Hf3NiO (Cmcm)

Hf3NiO was modelled from Hf3NiN (Cmcm; itself a constructed crystal) by replacing N by O.

Method
r2SCAN: meta-GGA DFT, gave the structure
HSE06: hybrid DFT, relaxed for itself
PBEsol: plane-wave DFT, relaxed for itself
PET-OMAD-S: machine-learned potential, relaxed for itself

Computing times, on virtual CPUs of a shared AMD EPYC server
Method | k-points | One run
r2SCAN | 11×11×4 | 88 s on 2 CPUs
PBEsol | 11×11×4 | 1.8 min on 1 CPU
r2SCAN (second run) | 11×11×4 | 51 s on 2 CPUs
HSE06 | 10×10×4 | 54 s on 16 CPUs
PET-OMAD-S | n/a | under 1 s on 1 CPU
PBEsol+DMFT (w2dynamics) | 12×12×4 | not given
One run is the wall time to compute the 10-atom cell from scratch, at fixed geometry with those k-points, plus any analysis of its bands, orbitals and charges, which differs between methods. DMFT's k-points and times are for primitive cells, which can have fewer atoms, and one run covers its bands and all the iterations of its loop.

The properties listed below are for a state with no moment on Ni. HSE06 tends to make a metal's bands too wide and its moments too large, so a GGA is often nearer to measurement. The density of states is a broadened average over interpolated bands, and can be 20% or more from the value at the Fermi level itself.

Properties
Formation energy (eV/atom): r2SCAN gives −1.364, HSE06 gives −1.290, PBEsol gives −1.338
Volume per atom (Å³): r2SCAN gives 15.42, HSE06 gives 15.50, PBEsol gives 15.12, PET-OMAD-S gives 15.14
Bulk modulus (GPa): r2SCAN gives 178, PBEsol gives 180, PET-OMAD-S gives 160
Density of states at E_F (states/eV per atom): r2SCAN gives 0.63, HSE06 gives 0.44, PBEsol gives 0.65
Shear modulus (GPa): r2SCAN gives 88, PBEsol gives 87, PET-OMAD-S gives 75
Debye temperature from elasticity (K): r2SCAN gives 345, PBEsol gives 342, PET-OMAD-S gives 319
Highest phonon at Γ (cm⁻¹): PBEsol gives 433, PET-OMAD-S gives 441

It has no band gap in r2SCAN. It has none in HSE06 either. Dynamical mean-field theory (PBEsol+DMFT in w2dynamics; U = 8.9 eV and J = 0.93 eV on Ni d; a static U of 8 eV on O p) describes the paramagnet at 600 K. Such results depend on U and J, and some true Mott insulators stay metals. The paramagnet is a Fermi liquid. It has a mass enhancement of 1.1 and no large unscreened d moment.

Stability
At 0 K, PBEsol finds no imaginary vibration at the zone centre.

Structure
Orthorhombic, Cmcm (No. 63), with a = 3.297 Å, b = 10.814 Å, c = 8.650 Å
O 4a (0, 0, 0)
Ni 4c (0, 0.2455, 1/4)
Hf 4c (0, 0.0644, 3/4), 8f (0, 0.6371, 0.060)